Crystal record: Cu3SiTe (Pmmm)

Cu3SiTe was built from Cu3CSe (Pmmm; itself a randomly generated crystal) by replacing Se by Te, then replacing C by Si.

How was it computed?
Structure relaxed by PBE in the program GPAW. Relaxed separately: the machine-learned potential PET-OMAD-S.

Computing times, on virtual CPUs of a shared server
Method | k-points | One run
PBE (GPAW) | 11×9×5 | 2.5 min on 2 CPUs
SCAN (VASP) | 11×9×5 | not given
PET-OMAD-S | n/a | under 1 s on 1 CPU
One run is the wall time to compute the 5-atom cell from scratch, at fixed geometry with those k-points, plus any analysis of its bands, orbitals and charges, which differs between methods.

The cell's proportions changed by 29% as it relaxed. A machine-learned potential finds that this structure, once disturbed, distorts and gains at least 186 meV per atom. The density of states is a broadened average over interpolated bands, and can be 20% or more from the value at the Fermi level itself.

Where are the atoms?
{"space_group": "Pmmm (No. 47)", "abc_angstrom": [2.863, 4.584, 6.862], "angles": [90, 90, 90], "sites": [["Si", "1c", 0, 0, 0.5], ["Cu", "1g", 0, 0.5, 0.5], ["Cu", "2s", 0.5, 0, 0.2179], ["Te", "1f", 0.5, 0.5, 0]]}

What does the calculation predict?
Method | Formation energy (eV/atom) | Volume per atom (Å³) | Density of states at E_F (states/eV per atom)
PBE | 0.303 | 18.01 | 0.46
PET-OMAD-S | 0.323 | 16.92 | n/a

It has no band gap in PBE.

What is known of its stability?
At 0 K, PET-OMAD-S finds it unstable against strain. In PBE it is unstable against its elements.